Relaxed structures: P63/mmc V2AlC(0001) on R-3 Zn2SiO4(21-31)

18 cells of V2AlC(0001) on 1 of Zn2SiO4(21-31), with [11-20] along [1-10-1]; the film is strained by +1.5% and −3.3% in the plane and +0.6% along its normal. The learned potential PET-MAD placed the film on the substrate, for up to three pairs of terminations. DFT then relaxed up to 6 Å on each side of the interface, with the rest of the substrate held and the rest of the film rigid, and the same atoms of each slab alone.

The interface (36 Al, 36 C, 120 O, 30 Si, 72 V and 60 Zn atoms), relaxed in r2SCAN+rVV10:
354
Lattice="8.6096 0 0 0.6978 14.738 0 0 0 46.08" pbc="T T F"
O 7.141 8.375 6.943
O 7.817 0.298 7.025
O 1.213 3.754 7.226
Zn 0.173 2.161 7.279
O 4.536 7.956 7.311
O 1.685 13.054 7.35
Zn 6.033 0.001 7.455
Zn 7.267 10.04 7.513
O 5.34 13.546 7.489
Zn 2.918 7.164 7.64
O 7.08 3.221 7.759
O 1.406 8.215 7.774
Si 5.985 7.808 7.93
Zn 7.737 5.022 7.956
Si 0.967 14.278 8.07
Zn 2.54 11.674 8.151
O 6.326 6.253 8.346
O 6.977 11.639 8.278
O 1.166 0.851 8.435
O 3.179 5.382 8.367
Si 1.848 4.433 8.556
O 4.32 11.287 8.631
Si 5.53 12.406 8.585
O 5.834 1.226 8.971
O 0.617 5.411 9.047
O 1.19 10.537 9.021
Si 6.517 2.674 9.196
Si 1.399 8.905 9.21
O 6.031 8.813 9.304
Zn 4.874 5.455 9.386
O 8.85 13.689 9.464
Zn 8.43 11.81 9.623
O 2.215 3.345 9.717
O 5.386 3.646 9.851
O 2.852 8.619 9.946
Zn 4.411 9.733 9.874
Zn 0.981 1.905 10.041
O 5.676 13.022 10.098
O 7.785 2.653 10.234
O 8.885 8.294 10.228
Zn 5.361 0.136 10.486
Zn 8.832 6.402 10.638
Zn 3.809 2.963 10.747
Zn 7.222 9.054 10.842
O 4.868 6.451 11.093
O 3.837 1.081 11.223
O 7.708 10.918 11.187
O 1.235 0.616 11.445
Zn 3.158 7.333 11.358
Zn 9.055 14.152 11.385
O 7.311 5.6 11.538
O 1.815 5.985 11.674
O 6.723 0.327 11.84
O 4.378 10.481 11.756
Zn 5.048 12.319 11.794
Zn 7.657 3.726 11.857
Si 2.686 0.438 12.157
Si 6.092 6.483 12.179
O 3.446 3.97 12.362
O 6.654 7.997 12.384
O 3.657 13.584 12.432
O 9.205 12.607 12.62
Si 2.067 4.767 12.713
Si 7.938 11.569 12.672
O 0.8 3.728 12.766
O 6.348 2.752 12.954
O 3.352 8.339 13.002
O 6.559 12.365 13.024
Si 6.622 1.16 13.229
Si 3.913 9.853 13.207
Zn 2.351 12.616 13.524
O 2.548 1.247 13.566
Zn 4.952 3.995 13.591
O 5.649 5.825 13.612
O 8.212 10.373 13.742
O 2.724 10.751 13.885
O 8.049 0.97 14.009
Zn 0.921 2.216 14.004
Zn 6.873 8.998 14.045
O 5.447 0.521 14.157
O 2.291 5.443 14.188
O 5.16 9.877 14.258
Zn 2.771 7.289 14.53
Zn 6.183 13.375 14.633
Zn 1.185 10.063 14.842
Zn 3.899 1.411 14.945
O 2.209 13.561 15.217
O 4.38 3.257 15.287
O 1.223 8.179 15.318
Zn 9.105 14.44 15.43
Zn 5.749 6.484 15.471
O 7.231 7.731 15.466
O 4.644 12.688 15.59
O 7.766 13.065 15.733
O 1.022 2.876 15.863
Zn 1.718 4.705 15.884
O 4.122 7.454 15.909
Zn 5.017 10.822 15.951
Si 8.658 7.54 16.247
Si 3.455 13.586 16.268
O 3.319 0.361 16.473
O 0.322 5.948 16.521
O 0.809 11.073 16.452
O 5.87 4.972 16.709
Si 4.603 3.934 16.762
Si 8.039 11.869 16.803
O 6.773 10.831 16.855
O 3.711 9.855 17.043
O 8.626 0.704 17.091
O 3.224 4.73 17.113
Si 0.578 2.217 17.296
Si 3.984 8.263 17.318
Zn 7.626 4.981 17.613
O 8.52 8.349 17.655
Zn 2.315 11.098 17.68
O 3.011 12.927 17.702
O 4.877 2.738 17.832
O 7.998 3.115 17.974
Zn 3.538 1.363 18.134
O 5.411 8.072 18.098
Zn 6.893 9.319 18.093
O 2.81 7.624 18.246
O 1.824 2.242 18.348
O 8.263 12.546 18.277
Zn 8.743 14.392 18.62
Zn 2.848 5.74 18.723
Zn 6.459 2.428 18.931
Zn 1.262 8.514 19.034
O 7.483 5.926 19.306
O 6.497 0.544 19.407
O 1.742 10.36 19.377
Zn 5.77 6.805 19.52
O 3.896 0.096 19.556
Zn 3.112 13.587 19.561
O 1.309 5.053 19.68
O 4.431 5.43 19.822
Zn 1.682 3.187 20.041
O 6.994 9.979 19.952
Zn 7.691 11.808 19.973
O 1.485 14.556 19.998
Si 6.021 14.643 20.336
Si 8.729 5.95 20.357
O 6.083 3.438 20.541
O 0.681 7.464 20.563
O 6.295 13.051 20.611
O 3.233 12.075 20.798
O 3.438 3.196 20.945
Si 4.704 4.234 20.892
Si 1.966 11.036 20.851
O 0.376 2.219 21.132
O 5.989 7.807 21.18
O 0.587 11.833 21.202
Si 0.65 0.621 21.41
Si 6.554 9.312 21.375
O 5.198 0.713 21.743
Zn 5.018 12.06 21.69
Zn 7.593 3.465 21.793
O 8.277 5.283 21.775
O 2.268 9.852 21.919
O 5.364 10.209 22.058
O 2.092 0.391 22.161
Zn 3.558 1.65 22.181
Zn 0.922 8.476 22.25
O 4.876 4.941 22.338
O 7.822 9.373 22.377
O 8.809 14.697 22.366
Zn 5.21 6.801 22.641
Zn 8.866 12.814 22.893
Zn 6.534 0.896 23.128
Zn 3.838 9.557 23.059
O 4.915 13.006 23.385
O 7.058 2.714 23.499
Zn 3.161 13.742 23.493
Zn 8.28 6 23.628
O 1.221 7.152 23.63
O 3.754 7.698 23.598
Zn 4.326 4.074 23.93
O 6.656 7.026 23.873
O 7.328 12.206 23.914
Zn 7.598 10.317 24.047
O 3.878 2.235 24.083
O 1.737 12.563 24.323
Si 2.591 6.99 24.505
Si 6.087 13.101 24.526
O 0.852 10.047 24.639
O 3.499 10.601 24.644
O 3 5.395 24.724
O 6.692 14.616 24.677
O 8.577 4.471 24.776
Si 7.227 3.561 24.901
O 2.632 0.142 25.024
O 5.906 4.505 25.026
O 6.245 9.384 25.031
Si 2.02 11.098 25.061
Si 6.386 7.77 25.281
Si 3.259 1.561 25.444
Zn 1.574 4.509 25.998
O 2.253 7.614 25.978
Zn 4.894 10.447 26.027
O 5.534 12.537 25.958
Zn 7.344 0.259 26.058
O 2.108 2.526 26.075
O 7.314 2.514 26.142
O 5.083 7.266 26.101
O 7.723 7.384 26.136
Zn 0.581 8.724 26.085
Zn 1.859 14.187 26.084
Zn 4.55 5.295 26.222
O 4.299 1.274 26.73
O 2.027 11.101 26.742
V 5.113 12.552 27.915
V 1.701 2.73 28.016
V 7.399 2.7 28.022
V 2.012 7.586 28.014
V 4.821 7.631 28.045
V 7.704 7.624 28.088
V 0.087 0.173 28.162
V 2.993 0.221 28.171
V 5.806 0.257 28.196
V 4.521 2.717 28.174
V 0.374 5.105 28.231
V 3.476 10.129 28.16
V 6.379 10.077 28.167
V 0.643 10.182 28.163
V 2.144 12.546 28.181
V 7.881 12.577 28.195
V 3.194 5.09 28.279
V 6.098 5.092 28.258
C 0.219 1.884 29.143
C 3.072 1.892 29.226
C 5.951 1.902 29.219
C 0.504 6.816 29.162
C 3.363 6.808 29.199
C 6.218 6.804 29.171
C 2.018 9.245 29.18
C 4.902 9.255 29.208
C 7.786 9.251 29.222
C 3.597 11.742 29.192
C 6.435 11.72 29.2
C 5.086 14.153 29.227
C 1.736 4.305 29.323
C 7.513 4.302 29.279
C 4.648 4.35 29.338
C 0.688 11.77 29.289
C 2.221 14.178 29.301
C 7.943 14.187 29.292
V 0.581 8.436 30.321
V 6.306 8.438 30.347
V 3.434 8.453 30.334
V 4.975 10.913 30.342
V 1.612 1.094 30.354
V 4.485 1.075 30.394
V 7.362 1.105 30.365
V 0.291 3.48 30.381
V 3.165 3.513 30.419
V 6.055 3.507 30.405
V 1.864 6.018 30.39
V 4.752 6.031 30.387
V 7.621 6.009 30.376
V 2.11 10.895 30.387
V 7.843 10.893 30.379
V 3.657 13.337 30.358
V 6.486 13.342 30.373
V 0.771 13.379 30.414
Al 0.193 0.261 32.542
Al 3.063 0.261 32.542
Al 5.933 0.261 32.542
Al 1.745 2.717 32.542
Al 4.615 2.717 32.542
Al 7.484 2.717 32.542
Al 0.426 5.173 32.542
Al 3.296 5.173 32.542
Al 6.166 5.173 32.542
Al 1.977 7.63 32.542
Al 4.847 7.63 32.542
Al 7.717 7.63 32.542
Al 0.659 10.086 32.542
Al 3.528 10.086 32.542
Al 6.398 10.086 32.542
Al 2.21 12.542 32.542
Al 5.08 12.542 32.542
Al 7.95 12.542 32.542
V 1.643 1.074 34.699
V 4.513 1.074 34.699
V 7.383 1.074 34.699
V 0.325 3.53 34.699
V 3.195 3.53 34.699
V 6.065 3.53 34.699
V 1.876 5.987 34.699
V 4.746 5.987 34.699
V 7.616 5.987 34.699
V 0.557 8.443 34.699
V 3.427 8.443 34.699
V 6.297 8.443 34.699
V 2.109 10.899 34.699
V 4.979 10.899 34.699
V 7.849 10.899 34.699
V 0.79 13.356 34.699
V 3.66 13.356 34.699
V 6.53 13.356 34.699
C 0.241 1.891 35.843
C 3.111 1.891 35.843
C 5.981 1.891 35.843
C 1.792 4.348 35.843
C 4.662 4.348 35.843
C 7.532 4.348 35.843
C 0.473 6.804 35.843
C 3.343 6.804 35.843
C 6.213 6.804 35.843
C 2.025 9.26 35.843
C 4.894 9.26 35.843
C 7.764 9.26 35.843
C 0.706 11.717 35.843
C 3.576 11.717 35.843
C 6.446 11.717 35.843
C 2.257 14.173 35.843
C 5.127 14.173 35.843
C 7.997 14.173 35.843
V 0.157 0.254 36.973
V 3.026 0.254 36.973
V 5.896 0.254 36.973
V 1.708 2.71 36.973
V 4.578 2.71 36.973
V 7.447 2.71 36.973
V 0.389 5.166 36.973
V 3.259 5.166 36.973
V 6.129 5.166 36.973
V 1.94 7.623 36.973
V 4.81 7.623 36.973
V 7.68 7.623 36.973
V 0.622 10.079 36.973
V 3.492 10.079 36.973
V 6.361 10.079 36.973
V 2.173 12.535 36.973
V 5.043 12.535 36.973
V 7.913 12.535 36.973
Al 1.611 1.066 39.181
Al 4.481 1.066 39.181
Al 7.351 1.066 39.181
Al 0.293 3.522 39.181
Al 3.163 3.522 39.181
Al 6.033 3.522 39.181
Al 1.844 5.979 39.181
Al 4.714 5.979 39.181
Al 7.584 5.979 39.181
Al 0.525 8.435 39.181
Al 3.395 8.435 39.181
Al 6.265 8.435 39.181
Al 2.077 10.891 39.181
Al 4.947 10.891 39.181
Al 7.816 10.891 39.181
Al 0.758 13.348 39.181
Al 3.628 13.348 39.181
Al 6.498 13.348 39.181

The slab of R-3 Zn2SiO4(21-31) alone (120 O, 30 Si and 60 Zn atoms), relaxed in r2SCAN+rVV10:
210
Lattice="8.6096 0 0 0.6978 14.738 0 0 0 33.6" pbc="T T F"
O 7.817 0.298 7.048
O 7.141 8.375 6.966
O 1.213 3.754 7.249
Zn 0.173 2.161 7.302
O 4.536 7.956 7.334
O 1.685 13.054 7.373
Zn 6.033 0.001 7.478
Zn 7.267 10.04 7.536
O 5.34 13.546 7.512
Zn 2.918 7.164 7.663
O 7.08 3.221 7.782
O 1.406 8.215 7.797
Zn 7.737 5.022 7.979
Si 5.985 7.808 7.953
Si 0.967 14.278 8.093
Zn 2.54 11.674 8.174
O 6.977 11.639 8.301
O 3.179 5.382 8.39
O 6.326 6.253 8.369
O 1.166 0.851 8.458
Si 1.848 4.433 8.579
Si 5.53 12.406 8.608
O 4.32 11.287 8.654
O 5.834 1.226 8.994
O 1.19 10.537 9.044
O 0.617 5.411 9.07
Si 6.517 2.674 9.219
Si 1.399 8.905 9.233
O 6.031 8.813 9.327
Zn 4.874 5.455 9.409
O 8.85 13.689 9.487
Zn 8.43 11.81 9.646
O 2.215 3.345 9.74
O 5.386 3.646 9.874
Zn 4.411 9.733 9.897
O 2.852 8.619 9.969
Zn 0.981 1.905 10.064
O 5.676 13.022 10.121
O 7.785 2.653 10.257
O 8.885 8.294 10.251
Zn 5.361 0.136 10.509
Zn 8.832 6.402 10.661
Zn 3.809 2.963 10.77
Zn 7.222 9.054 10.865
O 4.868 6.451 11.116
O 3.837 1.081 11.245
O 7.708 10.918 11.21
Zn 3.158 7.333 11.381
Zn 9.055 14.152 11.408
O 1.235 0.616 11.468
O 7.311 5.6 11.561
O 1.815 5.985 11.697
O 4.378 10.481 11.779
Zn 5.048 12.319 11.817
O 6.723 0.327 11.863
Zn 7.657 3.726 11.88
Si 2.686 0.438 12.18
Si 6.092 6.483 12.202
O 3.446 3.97 12.385
O 6.654 7.997 12.407
O 3.657 13.584 12.455
O 9.205 12.607 12.643
Si 2.067 4.767 12.736
Si 7.938 11.569 12.695
O 0.8 3.728 12.789
O 6.348 2.752 12.977
O 3.352 8.339 13.025
O 6.559 12.365 13.047
Si 3.913 9.853 13.23
Si 6.622 1.16 13.252
Zn 2.351 12.616 13.547
O 2.548 1.247 13.589
Zn 4.952 3.995 13.614
O 5.649 5.825 13.635
O 8.212 10.373 13.765
O 2.724 10.751 13.908
O 8.049 0.97 14.032
Zn 0.921 2.216 14.027
Zn 6.873 8.998 14.068
O 5.447 0.521 14.18
O 2.291 5.443 14.211
O 5.16 9.877 14.281
Zn 2.771 7.289 14.553
Zn 6.183 13.375 14.656
Zn 1.185 10.063 14.865
Zn 3.899 1.411 14.968
O 2.209 13.561 15.24
O 4.38 3.257 15.31
O 1.223 8.179 15.341
Zn 5.749 6.484 15.494
O 7.231 7.731 15.489
Zn 9.105 14.44 15.453
O 4.644 12.688 15.613
O 7.766 13.065 15.756
O 1.022 2.876 15.886
Zn 1.718 4.705 15.907
O 4.122 7.454 15.932
Zn 5.017 10.822 15.975
Si 8.658 7.54 16.27
Si 3.455 13.586 16.291
O 3.319 0.361 16.496
O 0.322 5.948 16.544
O 0.809 11.073 16.474
O 5.87 4.972 16.732
Si 4.603 3.934 16.785
Si 8.039 11.869 16.826
O 6.773 10.831 16.878
O 8.626 0.704 17.114
O 3.224 4.73 17.136
O 3.711 9.855 17.066
Si 0.578 2.217 17.319
Si 3.984 8.263 17.341
Zn 7.626 4.981 17.636
O 8.52 8.349 17.678
Zn 2.315 11.098 17.703
O 3.011 12.927 17.725
O 4.877 2.738 17.855
O 7.998 3.115 17.997
O 5.411 8.072 18.121
Zn 6.893 9.319 18.116
Zn 3.538 1.363 18.157
O 2.81 7.624 18.269
O 8.263 12.546 18.3
O 1.824 2.242 18.371
Zn 8.743 14.392 18.643
Zn 2.848 5.74 18.746
Zn 6.459 2.428 18.954
Zn 1.262 8.514 19.057
O 7.483 5.926 19.329
O 6.497 0.544 19.43
O 1.742 10.36 19.4
Zn 5.77 6.805 19.543
O 3.896 0.096 19.579
Zn 3.112 13.587 19.584
O 1.309 5.053 19.703
O 4.431 5.43 19.845
O 6.994 9.979 19.975
Zn 7.691 11.808 19.996
O 1.485 14.556 20.021
Zn 1.682 3.187 20.064
Si 8.729 5.95 20.38
Si 6.021 14.643 20.359
O 6.083 3.438 20.564
O 0.681 7.464 20.586
O 6.295 13.051 20.634
O 3.233 12.075 20.821
Si 4.704 4.234 20.915
Si 1.966 11.036 20.874
O 3.438 3.196 20.968
O 0.376 2.219 21.155
O 5.989 7.807 21.203
O 0.587 11.833 21.225
Si 0.666 0.635 21.412
Si 6.547 9.329 21.417
Zn 4.984 12.081 21.729
O 5.23 0.734 21.751
Zn 7.59 3.488 21.792
O 8.266 5.323 21.832
O 2.221 9.82 21.918
O 2.116 0.45 22.126
O 5.328 10.208 22.062
Zn 3.601 1.649 22.195
Zn 0.874 8.474 22.226
O 4.937 4.887 22.4
O 8.828 14.73 22.363
O 7.776 9.359 22.498
Zn 5.409 6.754 22.738
Zn 8.84 12.847 22.835
Zn 3.806 9.41 22.966
Zn 6.601 0.925 23.098
O 3.751 7.515 23.369
O 4.856 13.154 23.354
O 6.958 2.786 23.489
Zn 3.05 13.908 23.541
O 1.176 7.193 23.648
Zn 8.229 6.071 23.709
O 7.263 12.166 23.732
O 1.829 12.457 23.859
Zn 4.209 3.999 23.959
O 3.789 2.124 24.122
Zn 7.777 10.357 24.204
O 6.609 6.992 24.273
Si 2.627 6.904 24.386
Si 6.128 13.137 24.386
O 2.836 5.27 24.571
O 3.412 10.396 24.565
O 6.799 14.592 24.616
O 8.321 4.515 24.948
Si 7.108 3.4 25.001
Si 2.18 11.385 25.039
O 2.16 0.229 25.141
O 6.312 9.553 25.221
O 0.852 10.432 25.225
O 5.666 4.177 25.305
Zn 1.485 4.135 25.445
Si 3.061 1.534 25.514
Si 6.649 7.999 25.64
Zn 4.918 10.787 25.63
O 2.62 7.581 25.829
O 5.562 12.588 25.822
Zn 1.116 8.646 25.939
Zn 5.916 1.062 26.14
O 7.303 2.261 26.097
Zn 5.364 5.767 26.081
O 2.342 2.754 26.244
O 8.1 7.861 26.264
Zn 3.869 13.654 26.294
O 2.798 12.083 26.364
O 4.125 0.77 26.551
O 5.488 7.439 26.629

The strained slab of P63/mmc V2AlC(0001) alone (36 Al, 36 C and 72 V atoms), relaxed in r2SCAN+rVV10:
144
Lattice="8.6096 0 0 0.6978 14.738 0 0 0 25.6" pbc="T T F"
V 0.107 0.177 7.285
V 2.977 0.177 7.285
V 5.847 0.177 7.285
V 1.658 2.634 7.285
V 4.528 2.633 7.285
V 7.398 2.633 7.285
V 0.34 5.09 7.285
V 3.209 5.089 7.285
V 6.079 5.09 7.285
V 1.89 7.546 7.285
V 4.761 7.546 7.285
V 7.631 7.545 7.285
V 0.573 10.002 7.285
V 3.442 10.002 7.285
V 6.311 10.003 7.285
V 2.123 12.459 7.285
V 4.993 12.458 7.285
V 7.863 12.459 7.285
C 0.202 1.821 8.344
C 3.071 1.821 8.344
C 5.942 1.821 8.344
C 1.753 4.277 8.344
C 4.623 4.277 8.344
C 7.493 4.278 8.344
C 0.434 6.734 8.345
C 3.304 6.734 8.343
C 6.174 6.734 8.344
C 1.986 9.19 8.345
C 4.856 9.19 8.344
C 7.725 9.19 8.343
C 0.667 11.646 8.344
C 3.537 11.646 8.344
C 6.407 11.647 8.344
C 2.218 14.103 8.344
C 5.088 14.103 8.344
C 7.958 14.103 8.344
V 1.608 1.005 9.507
V 4.478 1.005 9.507
V 7.348 1.005 9.507
V 0.29 3.462 9.507
V 3.159 3.462 9.507
V 6.029 3.462 9.507
V 1.841 5.918 9.507
V 4.711 5.918 9.507
V 7.581 5.918 9.507
V 0.522 8.374 9.507
V 3.392 8.374 9.507
V 6.262 8.374 9.507
V 2.074 10.831 9.507
V 4.943 10.831 9.507
V 7.813 10.831 9.507
V 0.755 13.287 9.507
V 3.625 13.287 9.507
V 6.495 13.287 9.507
Al 0.166 0.189 11.678
Al 3.036 0.189 11.678
Al 5.906 0.189 11.678
Al 1.718 2.645 11.678
Al 4.588 2.645 11.678
Al 7.457 2.645 11.678
Al 0.399 5.102 11.678
Al 3.269 5.102 11.678
Al 6.139 5.102 11.678
Al 1.95 7.558 11.678
Al 4.82 7.558 11.678
Al 7.69 7.558 11.678
Al 0.632 10.014 11.678
Al 3.501 10.014 11.678
Al 6.371 10.014 11.678
Al 2.183 12.471 11.678
Al 5.053 12.471 11.678
Al 7.923 12.471 11.678
V 1.616 1.002 13.834
V 4.486 1.002 13.834
V 7.356 1.002 13.834
V 0.298 3.459 13.834
V 3.168 3.459 13.834
V 6.038 3.459 13.834
V 1.849 5.915 13.834
V 4.719 5.915 13.834
V 7.589 5.915 13.834
V 0.53 8.371 13.834
V 3.4 8.371 13.834
V 6.27 8.371 13.834
V 2.082 10.828 13.834
V 4.952 10.828 13.834
V 7.821 10.828 13.834
V 0.763 13.284 13.834
V 3.633 13.284 13.834
V 6.503 13.284 13.834
C 0.214 1.82 14.978
C 3.084 1.82 14.978
C 5.953 1.82 14.978
C 1.765 4.276 14.978
C 4.635 4.276 14.978
C 7.505 4.276 14.978
C 0.446 6.732 14.978
C 3.316 6.732 14.978
C 6.186 6.732 14.978
C 1.998 9.189 14.978
C 4.867 9.189 14.978
C 7.737 9.189 14.978
C 0.679 11.645 14.978
C 3.549 11.645 14.978
C 6.419 11.645 14.978
C 2.23 14.101 14.978
C 5.1 14.101 14.978
C 7.97 14.101 14.978
V 0.129 0.182 16.108
V 2.999 0.182 16.108
V 5.869 0.182 16.108
V 1.681 2.638 16.108
V 4.551 2.638 16.108
V 7.42 2.638 16.108
V 0.362 5.095 16.108
V 3.232 5.095 16.108
V 6.102 5.095 16.108
V 1.913 7.551 16.108
V 4.783 7.551 16.108
V 7.653 7.551 16.108
V 0.595 10.007 16.108
V 3.465 10.007 16.108
V 6.334 10.007 16.108
V 2.146 12.464 16.108
V 5.016 12.464 16.108
V 7.886 12.464 16.108
Al 1.584 0.995 18.317
Al 4.454 0.995 18.317
Al 7.324 0.995 18.317
Al 0.266 3.451 18.317
Al 3.135 3.451 18.317
Al 6.005 3.451 18.317
Al 1.817 5.907 18.317
Al 4.687 5.907 18.317
Al 7.557 5.907 18.317
Al 0.498 8.364 18.317
Al 3.368 8.364 18.317
Al 6.238 8.364 18.317
Al 2.05 10.82 18.317
Al 4.919 10.82 18.317
Al 7.789 10.82 18.317
Al 0.731 13.276 18.317
Al 3.601 13.276 18.317
Al 6.471 13.276 18.317
